Relaxed structures: Pnma BaI2(001) on Pnma MgB4(001)

1 cell of BaI2(001) on 2 of MgB4(001), with [010] along [100]; the film is strained by +3.5% and −1.6% in the plane and −0.9% along its normal. The learned potential PET-MAD placed the film on the substrate, for up to three pairs of terminations. DFT then relaxed up to 6 Å on each side of the interface, with the rest of the substrate held and the rest of the film rigid, and the same atoms of each slab alone.

The interface (96 B, 8 Ba, 16 I and 24 Mg atoms), relaxed in r2SCAN+rVV10:
144
Lattice="0 5.4674 0 -8.7544 0 0 0 0 56" pbc="T T F"
B -6.269 3.407 6.582
B -4.681 3.407 6.575
B -1.892 3.407 6.582
B -0.304 3.407 6.575
Mg -5.467 0.262 6.863
Mg -1.089 0.262 6.863
B -7.664 4.269 7.039
B -3.287 4.269 7.039
B -7.665 2.529 7.113
B -3.288 2.529 7.113
B -7.665 1.495 8.472
B -3.287 1.495 8.472
B -7.663 5.174 8.533
B -3.286 5.174 8.533
Mg -5.459 2.933 8.717
Mg -1.082 2.933 8.717
B -6.313 0.696 9.163
B -4.636 0.695 9.164
B -1.935 0.696 9.163
B -0.259 0.695 9.164
B -8.498 4.727 10.104
B -6.824 4.728 10.104
B -4.121 4.727 10.104
B -2.446 4.728 10.104
B -5.473 0.293 10.738
B -1.096 0.293 10.738
Mg -7.654 2.452 10.653
Mg -3.276 2.452 10.653
B -5.472 3.953 10.796
B -1.095 3.953 10.796
B -5.471 1.206 12.225
B -1.094 1.206 12.225
B -5.471 3.02 12.259
B -1.094 3.02 12.259
Mg -7.66 5.224 12.325
Mg -3.283 5.224 12.325
B -8.5 2.004 12.887
B -6.82 2.004 12.887
B -4.123 2.004 12.887
B -2.443 2.004 12.887
B -6.311 3.464 13.815
B -4.632 3.464 13.815
B -1.934 3.464 13.815
B -0.254 3.464 13.815
Mg -5.471 0.244 14.377
Mg -1.094 0.244 14.377
B -7.66 2.448 14.443
B -3.283 2.448 14.443
B -7.66 4.261 14.477
B -3.283 4.261 14.477
B -7.66 1.527 15.921
B -3.283 1.527 15.921
Mg -5.471 2.977 16.022
Mg -1.094 2.977 16.022
B -7.66 5.181 15.955
B -3.283 5.181 15.955
B -6.311 0.73 16.584
B -4.632 0.73 16.584
B -1.934 0.73 16.584
B -0.254 0.73 16.584
B -8.5 4.737 17.511
B -6.82 4.737 17.511
B -4.123 4.737 17.511
B -2.443 4.737 17.511
B -5.471 0.286 18.14
B -1.094 0.286 18.14
Mg -7.66 2.49 18.073
Mg -3.283 2.49 18.073
B -5.471 3.94 18.174
B -1.094 3.94 18.174
B -5.471 1.206 19.618
B -1.094 1.206 19.618
B -5.471 3.02 19.652
B -1.094 3.02 19.652
Mg -7.66 5.224 19.718
Mg -3.283 5.224 19.718
B -8.5 2.004 20.28
B -6.82 2.004 20.28
B -4.123 2.004 20.28
B -2.443 2.004 20.28
B -6.311 3.464 21.208
B -4.632 3.464 21.208
B -1.934 3.464 21.208
B -0.254 3.464 21.208
Mg -5.471 0.244 21.77
Mg -1.094 0.244 21.77
B -7.66 2.448 21.836
B -3.283 2.448 21.836
B -7.66 4.261 21.871
B -3.283 4.261 21.871
B -7.667 1.522 23.307
B -3.285 1.521 23.307
B -7.667 5.185 23.349
Mg -5.477 2.972 23.395
Mg -1.101 2.978 23.428
B -3.284 5.186 23.352
B -6.317 0.724 23.982
B -4.636 0.724 23.986
B -1.941 0.722 23.997
B -0.256 0.722 23.993
B -8.487 4.774 24.949
B -6.825 4.754 24.905
B -4.127 4.763 24.923
B -2.465 4.776 24.955
Mg -7.59 2.559 25.39
Mg -3.362 2.574 25.377
B -5.478 3.926 25.545
B -5.484 0.24 25.558
B -1.097 0.26 25.551
B -1.098 3.953 25.599
B -1.096 2.716 26.767
B -5.476 2.884 26.95
B -5.478 1.11 27.097
B -1.094 1.064 27.204
B -2.505 1.864 27.348
Mg -7.45 5.159 27.293
B -8.454 1.867 27.397
B -4.095 1.978 27.439
Mg -3.449 5.15 27.403
B -6.851 2.009 27.487
I -3.068 4.633 30.088
Ba -5.319 1.933 30.379
I -0.079 1.935 30.859
I -6.272 4.67 32.34
Ba -0.916 4.675 32.916
I -3.378 1.942 33.478
I -7.703 1.931 35.144
Ba -5.329 4.662 35.714
I -1.838 4.674 36.205
I -4.362 1.94 37.681
Ba -0.869 1.951 38.167
I -7.253 4.682 38.738
I -2.872 4.685 40.445
Ba -5.244 1.954 41.019
I -8.735 1.945 41.504
I -6.215 4.678 42.982
Ba -0.952 4.67 43.469
I -3.324 1.939 44.04
I -7.698 1.94 45.675
Ba -5.419 4.671 46.482
I -1.97 4.675 46.743
Ba -0.87 1.942 48.489
I -4.404 1.936 48.555
I -7.655 4.674 49.384

The strained slab of Pnma BaI2(001) alone (8 Ba and 16 I atoms), relaxed in r2SCAN+rVV10:
24
Lattice="0 5.4674 0 -8.7544 0 0 0 0 33.6" pbc="T T F"
I -3.435 4.725 7.002
I -0.192 1.993 7.839
Ba -5.411 1.991 7.916
I -6.518 4.726 9.656
Ba -1.213 4.722 9.912
I -3.488 1.993 10.723
I -7.868 1.989 12.358
Ba -5.495 4.721 12.928
I -2.004 4.732 13.419
I -4.527 1.998 14.895
Ba -1.035 2.009 15.381
I -7.418 4.741 15.952
I -3.037 4.744 17.659
Ba -5.41 2.013 18.233
I -0.146 2.004 18.718
I -6.38 4.737 20.196
Ba -1.117 4.728 20.683
I -3.49 1.998 21.254
I -7.864 1.999 22.888
Ba -5.584 4.729 23.696
I -2.136 4.733 23.957
Ba -1.035 2.001 25.703
I -4.569 1.995 25.769
I -7.82 4.732 26.598

The interface (96 B, 8 Ba, 16 I and 24 Mg atoms), relaxed in r2SCAN+rVV10:
144
Lattice="0 5.4674 0 -8.7544 0 0 0 0 56" pbc="T T F"
B -5.475 1.112 6.93
B -1.098 1.112 6.93
Mg -7.672 5.264 6.851
Mg -3.294 5.264 6.851
B -5.474 2.818 7.141
B -1.097 2.818 7.141
B -8.482 1.961 7.51
B -6.846 1.961 7.508
B -4.105 1.961 7.51
B -2.468 1.961 7.508
B -6.325 3.457 8.461
B -4.624 3.457 8.461
B -1.948 3.457 8.461
B -0.247 3.457 8.461
Mg -5.473 0.227 9.032
Mg -1.095 0.227 9.032
B -7.664 2.44 9.121
B -3.287 2.44 9.121
B -7.663 4.262 9.118
B -3.286 4.262 9.118
B -7.663 1.515 10.572
B -3.286 1.515 10.572
B -7.662 5.162 10.61
B -3.285 5.162 10.61
Mg -5.468 2.982 10.688
Mg -1.091 2.982 10.688
B -6.312 0.724 11.241
B -4.636 0.723 11.241
B -1.935 0.724 11.241
B -0.259 0.723 11.241
B -8.5 4.737 12.172
B -6.82 4.737 12.172
B -4.123 4.737 12.172
B -2.443 4.737 12.172
Mg -7.66 2.49 12.735
Mg -3.283 2.49 12.735
B -5.471 0.286 12.801
B -1.094 0.286 12.801
B -5.471 3.94 12.835
B -1.094 3.94 12.835
B -5.471 1.206 14.279
B -1.094 1.206 14.279
B -5.471 3.02 14.313
B -1.094 3.02 14.313
Mg -7.66 5.224 14.38
Mg -3.283 5.224 14.38
B -8.5 2.004 14.942
B -6.82 2.004 14.942
B -4.123 2.004 14.942
B -2.443 2.004 14.942
B -6.311 3.464 15.869
B -4.632 3.464 15.869
B -1.934 3.464 15.869
B -0.254 3.464 15.869
Mg -5.471 0.244 16.431
Mg -1.094 0.244 16.431
B -7.66 2.448 16.498
B -3.283 2.448 16.498
B -7.66 4.261 16.532
B -3.283 4.261 16.532
B -7.66 1.527 17.976
B -3.283 1.527 17.976
B -7.66 5.181 18.01
B -3.283 5.181 18.01
Mg -5.471 2.977 18.076
Mg -1.094 2.977 18.076
B -6.311 0.73 18.638
B -4.632 0.73 18.638
B -1.934 0.73 18.638
B -0.254 0.73 18.638
B -8.5 4.737 19.566
B -6.82 4.737 19.566
B -4.123 4.737 19.566
B -2.443 4.737 19.566
Mg -7.66 2.49 20.128
Mg -3.283 2.49 20.128
B -5.471 0.286 20.194
B -1.094 0.286 20.194
B -5.471 3.94 20.228
B -1.094 3.94 20.228
B -5.471 1.206 21.672
B -1.094 1.206 21.672
B -5.471 3.02 21.706
B -1.094 3.02 21.706
Mg -7.66 5.224 21.773
Mg -3.283 5.224 21.773
B -8.5 2.004 22.335
B -6.82 2.004 22.335
B -4.123 2.004 22.335
B -2.443 2.004 22.335
B -6.307 3.453 23.272
B -4.633 3.457 23.267
B -1.935 3.455 23.267
B -0.257 3.451 23.283
Mg -5.489 0.236 23.822
Mg -1.092 0.259 23.825
B -7.659 2.446 23.885
B -3.286 2.428 23.893
B -7.647 4.252 23.934
B -3.292 4.243 23.954
B -7.671 1.548 25.349
B -3.288 1.526 25.398
B -7.692 5.205 25.387
B -3.257 5.163 25.446
Mg -5.343 2.919 25.497
Mg -1.315 3.053 25.503
B -1.937 0.734 26.031
B -0.273 0.738 25.981
B -6.341 0.784 26.02
B -4.614 0.76 26.041
B -8.524 4.764 26.946
B -6.885 4.765 27.014
B -4.093 4.72 27.087
B -2.441 4.766 27.058
B -5.494 0.155 27.318
Mg -8.014 2.435 27.529
B -5.519 3.968 27.467
B -1.044 0.317 27.554
B -1.07 3.999 27.648
Mg -2.263 2.113 28.262
I -6.041 2.757 29.703
Ba -8.491 5.326 30.18
I -3.22 0.302 30.633
I -0.568 2.72 32.214
Ba -3.986 2.991 32.761
I -6.405 0.105 33.287
I -1.999 0 34.98
Ba -8.38 2.736 35.55
I -4.889 2.724 36.041
I -7.412 5.458 37.517
Ba -3.92 5.448 38.003
I -1.548 2.716 38.574
I -5.922 2.713 40.281
Ba -8.295 5.444 40.855
I -3.031 5.453 41.34
I -0.511 2.72 42.818
Ba -4.002 2.729 43.304
I -6.375 5.459 43.876
I -1.994 5.458 45.51
Ba -8.469 2.728 46.318
I -5.021 2.724 46.579
Ba -3.92 5.456 48.325
I -7.454 5.462 48.391
I -1.951 2.724 49.22
